Relaxed structures from a DFT study of the reaction O-H* + SiMe3(NC4H8) → O-SiMe2(NC4H8)* + CH4 (first ligand exchange) on α-cristobalite SiO2(101) with 4.9 single silanols per nm²

They can include metastable forms and reference structures, such as a clean host or a free molecule. Learned potentials proposed many of the starting structures, and made any amorphous part.

A slab (C7H33NO64Si33), relaxed in r2SCAN+rVV10 with the first 40 atoms held:
138
Lattice="12.8567 0 0 -2.0524 12.6918 0 0 0 27.5" pbc="T T F"
H 7.08 2.814 6
H 3.353 5.987 6
H -0.375 9.16 6
H 8.755 12.333 6
H 1.73 0.184 6.474
H 10.859 3.357 6.474
H 7.132 6.53 6.474
H 3.405 9.703 6.474
O 5.86 1.102 7.332
O 2.133 4.275 7.332
O 11.262 7.448 7.332
O 7.535 10.621 7.332
Si 6.589 2.542 7.355
Si 2.862 5.715 7.355
Si -0.866 8.888 7.355
Si 8.264 12.061 7.355
Si 2.254 0.295 7.843
O 9.267 0.518 7.773
Si 11.383 3.467 7.843
O 5.539 3.691 7.773
Si 7.656 6.64 7.843
O 1.812 6.864 7.773
Si 3.929 9.813 7.843
O 10.941 10.037 7.773
O 0 2.816 7.898
O 9.129 5.989 7.898
O 5.402 9.162 7.898
O 1.675 12.335 7.898
Si 5.232 0.017 8.345
O 2.383 1.84 8.29
Si 1.505 3.19 8.345
O 11.512 5.013 8.29
Si 10.634 6.363 8.345
O 7.785 8.186 8.29
Si 6.907 9.536 8.345
O 4.058 11.358 8.29
O 7.806 2.577 8.414
O 4.078 5.75 8.414
O 0.351 8.923 8.414
O 9.481 12.096 8.414
Si 10.775 11.238 8.849
Si 9.107 1.721 8.852
O 10.408 2.677 8.863
Si 5.377 4.892 8.856
O 6.681 5.846 8.864
Si 1.649 8.068 8.857
O 2.956 9.016 8.864
O -0.774 12.188 8.866
O 5.286 0.631 9.831
O 1.536 3.818 9.83
O 10.669 7.004 9.822
O 6.919 10.164 9.831
O 10.522 10.667 10.338
O 8.929 1.161 10.356
O 5.18 4.33 10.36
O 1.439 7.537 10.371
O 0.097 2.121 11.233
O 9.189 5.327 11.199
Si 9.983 6.737 11.249
O 1.762 11.649 11.232
Si 4.613 0.366 11.269
Si 0.876 3.542 11.271
O 5.477 8.499 11.266
Si 6.259 9.92 11.28
O 3.593 1.588 11.557
O -0.15 4.742 11.614
O 8.964 7.939 11.588
O 5.249 11.128 11.627
Si 9.393 1.375 11.893
Si 5.638 4.521 11.903
Si 1.896 7.726 11.915
Si 11.036 10.837 11.861
O -0.351 10.2 12.007
O 7.122 3.934 12.14
O 3.37 7.113 12.136
O 10.863 0.762 12.151
O 9.51 2.942 12.28
O 5.727 6.082 12.312
O -1.692 12.392 12.284
O 5.751 0.38 12.417
Si 12.417 1.099 12.379
O 2.029 3.543 12.406
Si 8.668 4.314 12.361
O 11.136 6.728 12.386
Si 4.915 7.475 12.397
O 1.986 9.271 12.383
O 7.43 9.923 12.397
Si 1.157 10.671 12.383
Si 3.358 2.672 12.735
Si -0.395 5.873 12.744
Si 8.741 9.048 12.749
O 8.334 0.607 12.832
O 4.605 3.699 12.841
O 0.859 6.888 12.841
O 10.014 10.044 12.839
Si 5.051 12.253 12.785
O -0.193 1.793 13.838
O 8.892 5.05 13.805
O 1.26 11.482 13.768
O 5.08 8.168 13.864
H 3.288 0.922 14.1
O 3.055 1.866 14.119
H 0.72 1.756 14.157
H 9.793 5.001 14.153
O -0.73 5.153 14.17
H 8.632 7.351 14.195
H 5.983 8.256 14.195
O 8.435 8.296 14.161
H -0.687 8.621 14.229
O 4.951 11.565 14.245
H -0.426 4.244 14.279
H 4.605 10.668 14.282
H 0.988 11.046 14.688
H 1.915 9.017 15.076
H -1.315 10.785 15.108
C -0.888 8.639 15.304
H 11.007 8.155 15.473
H 0.61 7.065 15.642
C -0.868 10.075 15.809
C 1.335 9.097 16.002
N 0.579 10.388 16.002
C 0.271 8.008 16.069
H 2.964 12.38 16.08
H 2.09 0.832 16.153
H 2.042 9.05 16.834
H -1.42 10.151 16.755
H 0.85 0.031 17.13
C 1.905 0.31 17.094
H -0.021 7.83 17.108
C 2.764 11.998 17.083
H 3.433 11.15 17.247
Si 0.976 11.53 17.295
H 5.098 0.083 17.798
H 2.084 1.027 17.899
C 0.687 10.725 18.957
H 1.281 9.816 19.079
H -0.362 10.461 19.102
H 0.966 11.406 19.765

A slab (C7H33NO64Si33), relaxed in r2SCAN+rVV10 with the first 40 atoms held:
138
Lattice="12.8567 0 0 -2.0524 12.6918 0 0 0 27.5" pbc="T T F"
H 7.08 2.814 6
H 3.353 5.987 6
H -0.375 9.16 6
H 8.755 12.333 6
H 1.73 0.184 6.474
H 10.859 3.357 6.474
H 7.132 6.53 6.474
H 3.405 9.703 6.474
O 5.86 1.102 7.332
O 2.133 4.275 7.332
O 11.262 7.448 7.332
O 7.535 10.621 7.332
Si 6.589 2.542 7.355
Si 2.862 5.715 7.355
Si -0.866 8.888 7.355
Si 8.264 12.061 7.355
Si 2.254 0.295 7.843
O 9.267 0.518 7.773
Si 11.383 3.467 7.843
O 5.539 3.691 7.773
Si 7.656 6.64 7.843
O 1.812 6.864 7.773
Si 3.929 9.813 7.843
O 10.941 10.037 7.773
O 0 2.816 7.898
O 9.129 5.989 7.898
O 5.402 9.162 7.898
O 1.675 12.335 7.898
Si 5.232 0.017 8.345
O 2.383 1.84 8.29
Si 1.505 3.19 8.345
O 11.512 5.013 8.29
Si 10.634 6.363 8.345
O 7.785 8.186 8.29
Si 6.907 9.536 8.345
O 4.058 11.358 8.29
O 7.806 2.577 8.414
O 4.078 5.75 8.414
O 0.351 8.923 8.414
O 9.481 12.096 8.414
Si 10.776 11.238 8.844
Si 9.108 1.721 8.851
O 10.408 2.678 8.863
Si 5.377 4.891 8.856
O 6.68 5.846 8.864
Si 1.649 8.068 8.859
O 2.956 9.017 8.864
O -0.775 12.189 8.866
O 5.271 0.62 9.839
O 1.528 3.824 9.829
O 10.667 7.005 9.822
O 6.925 10.168 9.828
O 10.527 10.654 10.326
O 8.936 1.156 10.353
O 5.182 4.321 10.357
O 1.444 7.542 10.376
O 0.098 2.131 11.239
O 9.194 5.323 11.201
Si 9.98 6.738 11.249
O 5.461 8.497 11.231
Si 4.608 0.362 11.286
Si 0.873 3.554 11.273
Si 6.25 9.915 11.267
O 1.749 11.65 11.265
O 3.595 1.587 11.588
O -0.153 4.753 11.623
O 8.95 7.931 11.586
O 5.243 11.126 11.613
Si 11.034 10.831 11.848
Si 9.402 1.372 11.89
Si 5.644 4.517 11.899
Si 1.898 7.727 11.923
O -0.357 10.187 12.013
O 7.127 3.93 12.14
O 3.373 7.115 12.145
O 10.87 0.76 12.155
O 9.516 2.938 12.274
O 5.735 6.082 12.29
O -1.685 12.389 12.257
O 5.754 0.375 12.427
Si 12.427 1.095 12.378
O 2.033 3.562 12.4
Si 8.674 4.309 12.361
O 11.131 6.742 12.388
Si 4.923 7.474 12.374
O 1.988 9.267 12.404
O 7.406 9.908 12.398
Si 1.147 10.659 12.405
Si 3.353 2.688 12.748
Si 8.728 9.047 12.74
O 8.338 0.605 12.822
O 4.61 3.705 12.845
Si -0.402 5.887 12.752
O 0.858 6.895 12.849
O 9.993 10.05 12.811
Si 5.058 12.247 12.776
O -0.168 1.767 13.843
O 8.902 5.037 13.808
O 5.129 8.178 13.832
O 1.239 11.457 13.798
H 0.755 1.755 14.136
O 3.015 1.919 14.146
H 3.298 0.993 14.197
H 9.805 4.986 14.152
O -0.752 5.178 14.18
H 8.683 7.378 14.226
H 6.034 8.205 14.171
O 8.43 8.307 14.162
O 4.964 11.547 14.232
H -0.395 4.296 14.33
H -0.936 8.854 14.284
H 4.783 10.602 14.256
H 1.074 11.002 14.713
H -1.555 11.037 14.775
H 1.173 8.488 15.319
C -0.969 9.019 15.361
H 3.513 9.365 15.456
H 3.046 12.611 15.636
C -1.498 10.435 15.681
H 11.257 8.239 15.787
C 0.445 8.976 15.969
H 10.363 10.424 16.125
N 0.809 10.395 16.173
C 3.568 9.547 16.531
H -0.374 12.115 16.548
C -0.448 11.028 16.617
C 2.74 12.528 16.68
H 4.573 9.908 16.758
H 3.968 0.529 16.861
H 0.433 8.434 16.926
H 3.443 8.579 17.022
Si 2.28 10.772 17.087
H 5.635 0.164 17.292
H -0.667 10.766 17.663
C 1.962 10.588 18.921
H 1.561 9.602 19.168
H 1.262 11.339 19.293
H 2.895 10.708 19.477

A slab (C7H33NO64Si33), relaxed in r2SCAN+rVV10 with the first 40 atoms held:
138
Lattice="12.8567 0 0 -2.0524 12.6918 0 0 0 27.5" pbc="T T F"
H 7.08 2.814 6
H 3.353 5.987 6
H -0.375 9.16 6
H 8.755 12.333 6
H 1.73 0.184 6.474
H 10.859 3.357 6.474
H 7.132 6.53 6.474
H 3.405 9.703 6.474
O 5.86 1.102 7.332
O 2.133 4.275 7.332
O 11.262 7.448 7.332
O 7.535 10.621 7.332
Si 6.589 2.542 7.355
Si 2.862 5.715 7.355
Si -0.866 8.888 7.355
Si 8.264 12.061 7.355
Si 2.254 0.295 7.843
O 9.267 0.518 7.773
Si 11.383 3.467 7.843
O 5.539 3.691 7.773
Si 7.656 6.64 7.843
O 1.812 6.864 7.773
Si 3.929 9.813 7.843
O 10.941 10.037 7.773
O 0 2.816 7.898
O 9.129 5.989 7.898
O 5.402 9.162 7.898
O 1.675 12.335 7.898
Si 5.232 0.017 8.345
O 2.383 1.84 8.29
Si 1.505 3.19 8.345
O 11.512 5.013 8.29
Si 10.634 6.363 8.345
O 7.785 8.186 8.29
Si 6.907 9.536 8.345
O 4.058 11.358 8.29
O 7.806 2.577 8.414
O 4.078 5.75 8.414
O 0.351 8.923 8.414
O 9.481 12.096 8.414
Si 9.106 1.721 8.852
O 10.407 2.676 8.863
Si 5.378 4.891 8.852
O 6.679 5.848 8.863
Si 1.65 8.064 8.852
O 2.952 9.019 8.864
Si 10.783 11.238 8.854
O -0.776 12.198 8.863
O 5.243 0.677 9.811
O 1.523 3.835 9.823
O 10.655 7.011 9.821
O 6.897 10.165 9.833
O 5.194 4.298 10.343
O 1.446 7.482 10.345
O 8.927 1.156 10.355
O 10.618 10.667 10.359
O 0.037 2.205 11.246
O 9.149 5.393 11.235
O 1.732 11.718 11.241
Si 4.568 0.446 11.25
Si 0.839 3.613 11.26
Si 9.961 6.794 11.254
O 5.43 8.579 11.332
Si 6.23 9.987 11.294
O 3.54 1.655 11.567
O -0.171 4.832 11.58
O 8.963 8.02 11.573
O 5.25 11.228 11.608
Si 9.379 1.403 11.89
Si 5.648 4.54 11.88
Si 1.917 7.707 11.879
Si 11.074 10.9 11.898
O 3.376 7.074 12.131
O 10.843 0.788 12.182
O 9.513 2.976 12.236
O 7.118 3.938 12.168
O 5.765 6.113 12.206
O 2.048 9.276 12.224
O -0.312 10.315 12.2
O -1.69 12.472 12.254
O 5.725 0.493 12.369
Si 12.396 1.159 12.386
O 1.989 3.626 12.4
Si 8.662 4.34 12.374
O 11.112 6.798 12.393
Si 4.914 7.473 12.406
O 7.419 10.002 12.398
Si 1.251 10.668 12.386
Si 3.32 2.763 12.729
Si -0.414 5.944 12.734
Si 8.736 9.128 12.735
O 4.585 3.765 12.827
O 0.848 6.949 12.833
O 10.01 10.12 12.838
Si 4.994 12.332 12.78
O 8.315 0.66 12.851
O 8.91 5.018 13.84
O 1.556 11.327 13.847
O -0.206 1.832 13.852
O 5.078 8.029 13.919
O 2.979 2.021 14.142
H 9.828 5.003 14.145
O -0.765 5.205 14.146
H 2.488 11.297 14.12
H 0.713 1.807 14.157
H 8.718 7.474 14.25
H 5.976 8.214 14.217
O 8.417 8.385 14.151
O 4.67 11.637 14.182
H 3.382 1.159 14.295
H -0.368 4.341 14.302
H 7.957 11.943 14.284
H 5.277 11.727 15.035
C 8.252 11.901 15.334
H 10.423 1.401 15.372
H 9.28 11.543 15.384
H 8.05 1.152 15.525
H 6.998 10.115 15.557
C 10.102 0.57 15.999
H 4.194 9.482 16.133
C 7.285 11.014 16.105
C 8.6 0.611 16.302
N 6.098 11.879 16.313
H 3.027 12.42 16.34
H 10.674 0.615 16.93
H 7.731 10.701 17.059
C 4.498 9.612 17.174
H 8.395 1.107 17.255
C 3.447 12.506 17.345
H 5.346 8.947 17.357
H 5.756 0.863 17.511
Si 4.924 11.386 17.538
H 3.676 9.273 17.809
H 2.663 12.242 18.058
C 5.656 11.561 19.25
H 6.544 10.938 19.373
H 5.936 12.594 19.47
H 4.932 11.251 20.007

A slab (C7H33NO64Si33), relaxed in r2SCAN+rVV10 with the first 40 atoms held:
138
Lattice="12.8567 0 0 -2.0524 12.6918 0 0 0 27.5" pbc="T T F"
H 7.08 2.814 6
H 3.353 5.987 6
H -0.375 9.16 6
H 8.755 12.333 6
H 1.73 0.184 6.474
H 10.859 3.357 6.474
H 7.132 6.53 6.474
H 3.405 9.703 6.474
O 5.86 1.102 7.332
O 2.133 4.275 7.332
O 11.262 7.448 7.332
O 7.535 10.621 7.332
Si 6.589 2.542 7.355
Si 2.862 5.715 7.355
Si -0.866 8.888 7.355
Si 8.264 12.061 7.355
Si 2.254 0.294 7.843
O 9.266 0.518 7.774
Si 11.383 3.467 7.843
O 5.539 3.691 7.774
Si 7.656 6.64 7.843
O 1.812 6.864 7.774
Si 3.929 9.813 7.843
O 10.942 10.037 7.774
O 0 2.816 7.898
O 9.129 5.989 7.898
O 5.402 9.162 7.898
O 1.675 12.335 7.898
Si 5.232 0.017 8.345
O 2.383 1.84 8.29
Si 1.505 3.19 8.345
O 11.512 5.013 8.29
Si 10.634 6.363 8.345
O 7.785 8.186 8.29
Si 6.907 9.536 8.345
O 4.058 11.358 8.29
O 7.806 2.577 8.414
O 4.078 5.75 8.414
O 0.351 8.923 8.414
O 9.48 12.096 8.414
Si 10.775 11.238 8.848
Si 9.107 1.719 8.853
O 10.408 2.677 8.863
Si 5.377 4.891 8.858
O 6.68 5.846 8.864
Si 1.651 8.069 8.857
O 2.957 9.017 8.864
O -0.775 12.188 8.866
O 5.281 0.633 9.832
O 1.531 3.826 9.827
O 10.659 6.997 9.827
O 6.925 10.171 9.826
O 10.523 10.668 10.337
O 8.93 1.149 10.353
O 5.179 4.331 10.363
O 1.454 7.535 10.372
O 0.086 2.132 11.225
O 9.178 5.333 11.222
O 5.484 8.492 11.242
O 1.757 11.653 11.228
Si 4.609 0.368 11.272
Si 0.865 3.552 11.265
Si 9.978 6.741 11.261
Si 6.257 9.919 11.267
O 3.588 1.588 11.566
O -0.162 4.75 11.611
O 8.968 7.95 11.604
O 5.236 11.119 11.61
Si 9.39 1.362 11.891
Si 5.635 4.518 11.908
Si 1.903 7.728 11.918
Si 11.039 10.847 11.858
O -0.35 10.205 12.001
O 7.116 3.927 12.149
O 10.863 0.758 12.156
O 3.381 7.13 12.158
O 9.501 2.93 12.269
O 5.728 6.079 12.315
O -1.682 12.405 12.268
O 5.751 0.383 12.417
Si 12.418 1.105 12.373
O 2.022 3.556 12.395
Si 8.663 4.303 12.372
O 11.132 6.731 12.396
Si 4.932 7.481 12.391
O 1.988 9.273 12.384
O 7.421 9.936 12.39
Si 1.159 10.67 12.379
Si 3.343 2.679 12.734
Si -0.396 5.879 12.748
Si 8.737 9.072 12.75
O 8.331 0.586 12.825
O 4.596 3.699 12.844
O 0.861 6.889 12.834
O 10.009 10.067 12.835
Si 5.041 12.237 12.775
O -0.181 1.8 13.83
O 8.896 5.006 13.828
O 5.149 8.199 13.842
O 1.268 11.485 13.76
H 3.233 0.939 14.112
H 0.741 1.78 14.127
O 3.007 1.884 14.119
H 9.799 4.953 14.167
O -0.715 5.155 14.176
H 6.06 8.211 14.17
O 8.394 8.348 14.169
H 4.827 10.555 14.207
O 4.903 11.516 14.219
H -0.411 4.245 14.275
H 8.732 7.455 14.298
H -0.659 8.863 14.252
H 1.225 11.043 14.703
H 2.529 8.341 14.887
C -0.859 8.68 15.309
H -1.186 7.64 15.406
H 1.821 6.919 15.646
H 11.159 9.317 15.602
H 4.635 0.212 15.721
H -0.5 11.958 15.749
C 2.11 7.958 15.819
H 3.222 10.63 16.208
N 1.103 10.661 16.218
Si 0.641 8.957 16.374
H 2.908 7.963 16.565
C 0.106 11.694 16.621
H 2.629 1.147 16.739
C 2.371 12.576 16.741
C 2.408 11.058 16.795
C 2.98 0.198 17.145
H 5.159 0.348 17.397
H -0.577 11.322 17.392
H 2.512 10.714 17.835
H 2.903 0.252 18.232
C 0.23 8.559 18.155
H 0.001 7.494 18.251
H -0.641 9.11 18.514
H 1.066 8.772 18.826

A slab (H16O64Si32), relaxed in r2SCAN+rVV10 with the first 40 atoms held:
112
Lattice="12.8567 0 0 -2.0524 12.6918 0 0 0 27.5" pbc="T T F"
H 7.08 2.814 6
H 3.353 5.987 6
H -0.375 9.16 6
H 8.755 12.333 6
H 1.73 0.184 6.474
H 10.859 3.357 6.474
H 7.132 6.53 6.474
H 3.405 9.703 6.474
O 5.86 1.102 7.332
O 2.133 4.275 7.332
O 11.262 7.448 7.332
O 7.535 10.621 7.332
Si 6.589 2.542 7.355
Si 2.862 5.715 7.355
Si -0.866 8.888 7.355
Si 8.264 12.061 7.355
Si 2.254 0.294 7.843
O 9.266 0.518 7.774
Si 11.383 3.467 7.843
O 5.539 3.691 7.774
Si 7.656 6.64 7.843
O 1.812 6.864 7.774
Si 3.929 9.813 7.843
O 10.942 10.037 7.774
O 0 2.816 7.898
O 9.129 5.989 7.898
O 5.402 9.162 7.898
O 1.675 12.335 7.898
Si 5.232 0.017 8.345
O 2.383 1.84 8.29
Si 1.505 3.19 8.345
O 11.512 5.013 8.29
Si 10.634 6.363 8.345
O 7.785 8.186 8.29
Si 6.907 9.536 8.345
O 4.058 11.358 8.29
O 7.806 2.577 8.414
O 4.078 5.75 8.414
O 0.351 8.923 8.414
O 9.48 12.096 8.414
Si 10.777 11.239 8.846
Si 9.108 1.72 8.85
O 10.408 2.676 8.863
Si 5.376 4.892 8.857
O 6.68 5.846 8.864
Si 1.647 8.066 8.853
O 2.953 9.018 8.866
O -0.772 12.189 8.865
O 5.273 0.624 9.841
O 1.547 3.839 9.819
O 10.644 7.004 9.826
O 6.935 10.16 9.831
O 8.938 1.136 10.347
O 10.547 10.665 10.335
O 5.179 4.331 10.36
O 1.423 7.512 10.354
O 0.134 2.13 11.208
Si 4.642 0.368 11.299
Si 0.892 3.56 11.26
O 9.212 5.348 11.267
Si 10.001 6.761 11.284
O 5.49 8.503 11.279
Si 6.297 9.907 11.286
O 1.8 11.645 11.291
O 3.619 1.571 11.634
O -0.147 4.741 11.613
O 8.994 7.968 11.648
O 5.275 11.117 11.622
Si 11.085 10.851 11.846
Si 9.447 1.363 11.868
Si 5.673 4.512 11.895
Si 1.933 7.657 11.883
O 3.411 7.037 12.029
O -0.31 10.18 11.984
O 10.917 0.743 12.108
O 7.147 3.889 12.091
O 9.55 2.927 12.235
O -1.607 12.411 12.239
Si 12.469 1.098 12.35
O 5.777 6.068 12.317
O 2.047 9.208 12.349
O 5.803 0.374 12.426
O 2.055 3.572 12.384
Si 8.683 4.286 12.377
O 11.188 6.758 12.382
Si 4.936 7.442 12.379
O 7.456 9.923 12.408
Si 1.205 10.587 12.358
O 8.407 0.584 12.832
Si 3.371 2.71 12.758
O 4.64 3.705 12.847
Si -0.374 5.87 12.755
O 0.913 6.848 12.842
Si 8.798 9.098 12.799
O 10.059 10.109 12.841
Si 5.108 12.25 12.764
O -0.164 1.787 13.811
O 1.326 11.336 13.805
O 8.818 4.912 13.866
O 5.136 8.05 13.871
H 4.957 8.984 14.025
H 0.745 1.767 14.144
O 3.012 1.993 14.178
H 9.707 5.09 14.195
O -0.719 5.157 14.175
O 4.968 11.473 14.191
H 3.392 1.119 14.324
H -0.427 4.246 14.295
O 8.68 8.463 14.279
H 7.969 7.836 14.437
H 1.256 10.794 14.593
H 5.47 11.821 14.93

A slab (C6H29NO64Si33), relaxed in r2SCAN+rVV10 with the first 40 atoms held:
133
Lattice="12.8567 0 0 -2.0524 12.6918 0 0 0 27.5" pbc="T T F"
H 7.08 2.814 6
H 3.353 5.987 6
H -0.375 9.16 6
H 8.755 12.333 6
H 1.73 0.184 6.474
H 10.859 3.357 6.474
H 7.132 6.53 6.474
H 3.405 9.703 6.474
O 5.86 1.102 7.332
O 2.133 4.275 7.332
O 11.262 7.448 7.332
O 7.535 10.621 7.332
Si 6.589 2.542 7.355
Si 2.862 5.715 7.355
Si -0.866 8.888 7.355
Si 8.264 12.061 7.355
Si 2.254 0.295 7.843
O 9.267 0.518 7.773
Si 11.383 3.467 7.843
O 5.539 3.691 7.773
Si 7.656 6.64 7.843
O 1.812 6.864 7.773
Si 3.929 9.813 7.843
O 10.941 10.037 7.773
O 0 2.816 7.898
O 9.129 5.989 7.898
O 5.402 9.162 7.898
O 1.675 12.335 7.898
Si 5.232 0.017 8.345
O 2.383 1.84 8.29
Si 1.505 3.19 8.345
O 11.512 5.013 8.29
Si 10.634 6.363 8.345
O 7.785 8.186 8.29
Si 6.907 9.536 8.345
O 4.058 11.358 8.29
O 7.806 2.577 8.414
O 4.078 5.75 8.414
O 0.351 8.923 8.414
O 9.481 12.096 8.414
Si 10.776 11.238 8.848
Si 9.109 1.721 8.853
O 10.408 2.68 8.863
Si 5.376 4.891 8.86
O 6.681 5.845 8.864
Si 1.65 8.065 8.854
O 2.954 9.019 8.864
O -0.774 12.188 8.866
O 5.239 0.637 9.841
O 1.518 3.86 9.804
O 10.666 7.004 9.823
O 6.948 10.165 9.825
O 10.536 10.661 10.337
O 8.953 1.153 10.357
O 5.181 4.334 10.368
O 1.448 7.507 10.358
O 0.139 2.143 11.229
Si 0.875 3.588 11.249
O 9.2 5.333 11.219
O 5.488 8.489 11.232
Si 4.607 0.388 11.309
Si 9.988 6.748 11.257
Si 6.271 9.91 11.259
O 1.757 11.667 11.272
O -0.181 4.761 11.6
O 8.966 7.95 11.592
O 5.254 11.12 11.572
O 3.598 1.592 11.686
Si 9.423 1.368 11.894
Si 5.651 4.523 11.911
Si 1.915 7.696 11.898
Si 11.044 10.844 11.86
O -0.348 10.194 12.027
O 7.133 3.929 12.139
O 3.394 7.096 12.124
O 10.904 0.787 12.167
O 9.513 2.934 12.281
O 2.063 3.657 12.331
O 5.758 6.087 12.313
O 2.017 9.25 12.327
O -1.664 12.401 12.261
O 5.785 0.372 12.421
Si 12.465 1.121 12.379
Si 8.678 4.309 12.37
O 11.139 6.758 12.394
Si 4.936 7.474 12.376
O 7.422 9.927 12.396
Si 1.172 10.626 12.367
Si -0.399 5.887 12.744
Si 8.741 9.062 12.748
Si 5.079 12.224 12.749
O 8.37 0.571 12.821
Si 3.326 2.749 12.795
O 0.873 6.882 12.835
O 10.011 10.063 12.835
O 4.629 3.717 12.874
O -0.101 1.802 13.833
O 8.903 5.023 13.823
O 5.122 8.201 13.829
O 1.305 11.33 13.803
H 0.845 1.89 14.059
O 2.825 2.147 14.2
H 9.807 4.974 14.164
O -0.743 5.168 14.166
H 8.699 7.402 14.246
H 6.022 8.201 14.181
O 8.422 8.323 14.164
H 4.851 10.515 14.157
O 4.959 11.473 14.181
H -0.379 4.287 14.31
H 3.202 1.374 14.758
H -1.308 10.431 15.168
H -1.407 12.189 15.161
H 5.568 0.281 15.283
Si 0.932 11.411 15.397
C -0.904 11.338 15.626
H 5.179 2.615 15.772
N 3.545 0.298 15.922
H 1.456 9.069 15.92
H 2.897 10.074 16.055
C 4.987 0.5 16.176
C 1.826 10.038 16.264
C 5.068 1.957 16.636
H -1.179 11.321 16.683
H 1.838 1.156 16.843
H 3.222 3.086 16.909
H 3.282 12.52 16.974
C 2.883 0.943 17.076
H 5.922 2.123 17.291
C 3.714 2.213 17.336
H 1.692 10.078 17.347
H 2.907 0.286 17.957
H 3.829 2.386 18.407

A slab (C6H29NO64Si33), relaxed in r2SCAN+rVV10 with the first 40 atoms held:
133
Lattice="12.8567 0 0 -2.0524 12.6918 0 0 0 27.5" pbc="T T F"
H 7.08 2.814 6
H 3.353 5.987 6
H -0.375 9.16 6
H 8.755 12.333 6
H 1.73 0.184 6.474
H 10.859 3.357 6.474
H 7.132 6.53 6.474
H 3.405 9.703 6.474
O 5.86 1.102 7.332
O 2.133 4.275 7.332
O 11.262 7.448 7.332
O 7.535 10.621 7.332
Si 6.589 2.542 7.355
Si 2.862 5.715 7.355
Si -0.866 8.888 7.355
Si 8.264 12.061 7.355
Si 2.254 0.295 7.843
O 9.267 0.518 7.773
Si 11.383 3.467 7.843
O 5.539 3.691 7.773
Si 7.656 6.64 7.843
O 1.812 6.864 7.773
Si 3.929 9.813 7.843
O 10.941 10.037 7.773
O 0 2.816 7.898
O 9.129 5.989 7.898
O 5.402 9.162 7.898
O 1.675 12.335 7.898
Si 5.232 0.017 8.345
O 2.383 1.84 8.29
Si 1.505 3.19 8.345
O 11.512 5.013 8.29
Si 10.634 6.363 8.345
O 7.785 8.186 8.29
Si 6.907 9.536 8.345
O 4.058 11.358 8.29
O 7.806 2.577 8.414
O 4.078 5.75 8.414
O 0.351 8.923 8.414
O 9.481 12.096 8.414
Si 10.777 11.239 8.846
Si 9.106 1.72 8.851
O 10.408 2.676 8.863
Si 5.375 4.89 8.857
O 6.68 5.845 8.866
Si 1.648 8.069 8.858
O 2.958 9.014 8.863
O -0.774 12.191 8.865
O 5.296 0.647 9.825
O 1.539 3.824 9.827
O 10.646 6.998 9.828
O 6.944 10.143 9.84
O 10.538 10.671 10.335
O 8.922 1.15 10.352
O 5.168 4.316 10.355
O 1.428 7.552 10.375
Si 4.609 0.344 11.247
O 0.063 2.155 11.218
O 9.19 5.332 11.243
O 1.794 11.61 11.164
Si 0.873 3.558 11.266
Si 9.985 6.745 11.274
O 5.492 8.486 11.295
Si 6.296 9.894 11.29
O 3.566 1.537 11.559
O -0.126 4.773 11.618
O 8.974 7.95 11.635
O 5.283 11.11 11.614
Si 9.395 1.362 11.886
Si 5.628 4.484 11.9
Si 1.907 7.724 11.915
Si 11.062 10.87 11.851
O -0.326 10.229 11.998
O 10.864 0.745 12.139
O 7.116 3.899 12.116
O 3.375 7.085 12.093
O -1.655 12.433 12.242
O 9.504 2.925 12.275
O 5.702 6.037 12.329
Si 1.189 10.667 12.349
O 5.749 0.356 12.4
Si 12.415 1.114 12.36
O 2.03 3.521 12.398
Si 8.654 4.295 12.374
O 11.152 6.74 12.392
Si 4.917 7.444 12.401
O 2.018 9.27 12.394
O 7.435 9.894 12.437
Si 3.343 2.632 12.731
O 8.34 0.58 12.832
O 4.608 3.637 12.834
Si -0.382 5.892 12.762
Si 8.793 9.073 12.795
O 10.029 10.112 12.832
Si 5.05 12.233 12.753
O 0.872 6.909 12.86
O 1.277 11.522 13.716
O -0.208 1.801 13.824
O 8.822 4.98 13.842
O 5.12 8.057 13.892
H 3.151 0.859 14.043
H 5.407 8.971 13.983
O 3.039 1.824 14.116
H 0.701 1.762 14.152
H 9.726 5.056 14.174
O -0.711 5.162 14.18
O 4.877 11.466 14.165
H -0.417 4.249 14.28
H 8.349 7.496 14.309
O 8.681 8.398 14.26
H 1.913 11.272 14.491
H 3.131 9.034 14.954
H 0.737 9 15.074
H 5.353 1.28 15.331
H 7.066 1.396 15.736
Si 4.32 11.742 15.692
N 2.752 10.948 15.798
C 2.704 9.469 15.857
C 6.138 0.865 15.968
C 1.216 9.155 16.042
H -0.156 10.847 16.134
H 1.074 8.242 16.62
H 5.743 9.926 16.575
H 3.281 9.102 16.717
C 0.634 10.406 16.741
H 1.534 12.422 16.718
C 5.541 10.964 16.848
H 6.491 11.502 16.814
C 1.818 11.379 16.862
H 5.881 1.091 17.006
H 0.213 10.18 17.72
H 5.187 10.975 17.882
H 2.288 11.287 17.852
